Relaxed structures: Fm-3m Ag(111) on I-42m Ag2BaGeS4(100)

14 cells of Ag(111) on 2 of Ag2BaGeS4(100), with [2-31] along [001]; the film is strained by +4.8% and +3.0% in the plane and −2.9% along its normal. The learned potential PET-MAD placed the film on the substrate, for up to three pairs of terminations. DFT then relaxed up to 6 Å on each side of the interface, with the rest of the substrate held and the rest of the film rigid, and the same atoms of each slab alone.

The interface (Ag98Ba14Ge14S56), relaxed in r2SCAN+rVV10:
182
Lattice="0 8.0011 0 -13.6251 0 0 0 0 48" pbc="T T F"
S -12.39 2.613 7.001
S -5.578 2.613 7.001
S -8.054 5.387 7.002
S -1.241 5.387 7.002
Ge -6.815 4.001 8.191
Ge -0.003 4.001 8.191
Ag -10.371 2.575 8.399
Ag -3.558 2.575 8.399
Ag -10.072 5.416 8.4
Ag -3.26 5.416 8.4
Ba -13.621 7.997 8.433
Ba -6.809 7.997 8.433
S -8.172 2.768 9.528
S -1.36 2.768 9.528
S -12.269 5.232 9.527
S -5.457 5.232 9.527
S -11.53 1.252 10.502
S -4.718 1.252 10.502
S -8.907 6.751 10.502
S -2.095 6.751 10.502
Ag -6.853 1.869 11.727
Ag -0.04 1.869 11.727
Ag -13.59 6.132 11.729
Ag -6.777 6.132 11.729
Ge -10.219 0.001 11.773
Ge -3.406 0.001 11.773
Ba -10.217 4.003 11.817
Ba -3.405 4.003 11.817
S -8.925 1.251 13.072
S -2.113 1.251 13.072
S -11.512 6.75 13.072
S -4.7 6.75 13.072
S -12.332 2.75 13.891
S -5.519 2.75 13.891
S -8.106 5.252 13.891
S -1.293 5.252 13.891
Ba -6.813 0 15.185
Ba 0 0 15.185
Ag -10.219 2 15.185
Ag -3.406 2 15.185
Ge -6.813 4.001 15.185
Ge 0 4.001 15.185
Ag -10.219 6.001 15.185
Ag -3.406 6.001 15.185
S -8.106 2.75 16.478
S -1.293 2.75 16.478
S -12.332 5.252 16.478
S -5.519 5.252 16.478
S -11.512 1.251 17.298
S -4.7 1.251 17.298
S -8.925 6.75 17.298
S -2.113 6.75 17.298
Ge -10.219 0 18.591
Ge -3.406 0 18.591
Ag -6.813 2 18.591
Ag 0 2 18.591
Ba -10.219 4.001 18.591
Ba -3.406 4.001 18.591
Ag -6.813 6.001 18.591
Ag 0 6.001 18.591
S -8.925 1.251 19.884
S -2.113 1.251 19.884
S -11.512 6.75 19.884
S -4.7 6.75 19.884
S -12.332 2.75 20.704
S -5.519 2.75 20.704
S -8.106 5.252 20.704
S -1.293 5.252 20.704
Ba -6.813 0 21.997
Ba 0 0 21.997
Ag -10.219 2 21.997
Ag -3.406 2 21.997
Ge -6.813 4.001 21.997
Ge 0 4.001 21.997
Ag -10.219 6.001 21.997
Ag -3.406 6.001 21.997
S -8.106 2.75 23.291
S -1.293 2.75 23.291
S -12.332 5.252 23.291
S -5.519 5.252 23.291
S -11.512 1.251 24.11
S -4.7 1.251 24.11
S -8.925 6.75 24.11
S -2.113 6.75 24.11
Ag -0.051 1.58 25.4
Ag -6.869 1.651 25.352
Ba -10.223 4.003 25.438
Ba -3.394 4.003 25.355
Ag -13.575 6.373 25.363
Ag -6.77 6.41 25.401
Ge -10.222 8 25.418
Ge -3.409 7.999 25.423
S -8.97 1.295 26.719
S -2.165 1.277 26.715
S -11.474 6.71 26.725
S -4.651 6.706 26.702
S -5.497 2.922 27.491
S -12.187 2.488 27.57
S -1.35 5.125 27.558
S -8.3 5.54 27.594
Ba -6.723 0.18 28.617
Ge -6.887 4.231 28.64
Ge -13.575 3.794 28.667
Ba -0.058 7.824 28.662
Ag -10.459 1.523 29.403
Ag -3.86 2.585 29.4
Ag -2.963 5.38 29.535
Ag -9.946 6.73 29.45
S -1.333 2.466 29.89
S -8.036 2.801 29.911
S -12.295 5.126 29.93
S -5.547 5.551 29.902
Ag -11.461 0.37 31.748
Ag -8.659 7.805 31.776
Ag -3.757 1.415 31.911
Ag -6.542 2.016 31.866
Ag -9.632 2.68 31.934
Ag -12.414 3.194 31.872
Ag -1.785 3.981 31.915
Ag -4.611 4.229 31.884
Ag -7.661 5.026 31.87
Ag -13.525 6.194 31.906
Ag -2.708 6.771 31.92
Ag -5.694 7.292 31.933
Ag -0.725 0.961 31.952
Ag -10.481 5.56 31.956
Ag -8.265 1.498 34.135
Ag -11.203 2.068 34.148
Ag -6.33 3.808 34.138
Ag -12.173 4.939 34.15
Ag -4.38 6.059 34.149
Ag -7.33 6.664 34.142
Ag -13.09 7.805 34.144
Ag -2.418 0.395 34.197
Ag -5.357 0.938 34.181
Ag -0.481 2.7 34.162
Ag -3.393 3.206 34.157
Ag -9.229 4.357 34.169
Ag -1.465 5.531 34.186
Ag -10.225 7.245 34.178
Ag -6.982 0.355 36.433
Ag -9.901 0.926 36.433
Ag -12.821 1.498 36.433
Ag -2.116 2.069 36.433
Ag -5.035 2.641 36.433
Ag -7.955 3.212 36.433
Ag -10.875 3.784 36.433
Ag -0.169 4.356 36.433
Ag -3.089 4.927 36.433
Ag -6.009 5.498 36.433
Ag -8.928 6.07 36.433
Ag -11.848 6.641 36.433
Ag -1.143 7.213 36.433
Ag -4.062 7.785 36.433
Ag -11.528 0.346 38.711
Ag -0.823 0.918 38.711
Ag -3.742 1.49 38.711
Ag -6.662 2.061 38.711
Ag -9.581 2.632 38.711
Ag -12.501 3.204 38.711
Ag -1.796 3.776 38.711
Ag -4.715 4.347 38.711
Ag -7.635 4.918 38.711
Ag -10.555 5.49 38.711
Ag -13.474 6.062 38.711
Ag -2.769 6.633 38.711
Ag -5.689 7.205 38.711
Ag -8.608 7.776 38.711
Ag -2.449 0.341 40.989
Ag -5.369 0.912 40.989
Ag -8.289 1.484 40.989
Ag -11.208 2.055 40.989
Ag -0.503 2.627 40.989
Ag -3.422 3.198 40.989
Ag -6.342 3.77 40.989
Ag -9.262 4.341 40.989
Ag -12.181 4.913 40.989
Ag -1.476 5.484 40.989
Ag -4.396 6.056 40.989
Ag -7.315 6.628 40.989
Ag -10.235 7.199 40.989
Ag -13.155 7.771 40.989

The strained slab of Fm-3m Ag(111) alone (Ag70), relaxed in r2SCAN+rVV10:
70
Lattice="0 8.0011 0 -13.6251 0 0 0 0 22.4" pbc="T T F"
Ag -11.505 0.391 6.647
Ag -0.798 0.967 6.649
Ag -3.72 1.537 6.648
Ag -6.637 2.108 6.649
Ag -9.556 2.679 6.648
Ag -12.475 3.254 6.649
Ag -1.772 3.822 6.649
Ag -4.689 4.392 6.648
Ag -7.609 4.966 6.65
Ag -10.527 5.538 6.647
Ag -13.448 6.107 6.649
Ag -2.744 6.682 6.649
Ag -5.664 7.251 6.65
Ag -8.585 7.824 6.648
Ag -2.429 0.377 8.922
Ag -5.348 0.947 8.922
Ag -8.266 1.52 8.923
Ag -11.187 2.089 8.921
Ag -0.481 2.664 8.922
Ag -3.401 3.232 8.922
Ag -6.321 3.806 8.922
Ag -9.241 4.376 8.922
Ag -12.158 4.948 8.923
Ag -1.455 5.519 8.921
Ag -4.375 6.09 8.923
Ag -7.295 6.663 8.922
Ag -10.214 7.237 8.922
Ag -13.135 7.806 8.922
Ag -6.979 0.359 11.197
Ag -9.898 0.931 11.197
Ag -12.818 1.502 11.197
Ag -2.113 2.074 11.197
Ag -5.032 2.645 11.197
Ag -7.952 3.217 11.197
Ag -10.872 3.788 11.197
Ag -0.166 4.36 11.197
Ag -3.086 4.931 11.197
Ag -6.006 5.503 11.197
Ag -8.925 6.074 11.197
Ag -11.845 6.646 11.197
Ag -1.139 7.217 11.197
Ag -4.059 7.789 11.197
Ag -11.525 0.351 13.475
Ag -0.82 0.922 13.475
Ag -3.739 1.494 13.475
Ag -6.659 2.065 13.475
Ag -9.578 2.637 13.475
Ag -12.498 3.208 13.475
Ag -1.793 3.78 13.475
Ag -4.712 4.351 13.475
Ag -7.632 4.923 13.475
Ag -10.552 5.494 13.475
Ag -13.471 6.066 13.475
Ag -2.766 6.638 13.475
Ag -5.686 7.209 13.475
Ag -8.605 7.78 13.475
Ag -2.446 0.345 15.753
Ag -5.366 0.917 15.753
Ag -8.286 1.488 15.753
Ag -11.205 2.06 15.753
Ag -0.5 2.631 15.753
Ag -3.419 3.203 15.753
Ag -6.339 3.774 15.753
Ag -9.259 4.346 15.753
Ag -12.178 4.917 15.753
Ag -1.473 5.489 15.753
Ag -4.393 6.06 15.753
Ag -7.312 6.632 15.753
Ag -10.232 7.204 15.753
Ag -13.152 7.775 15.753
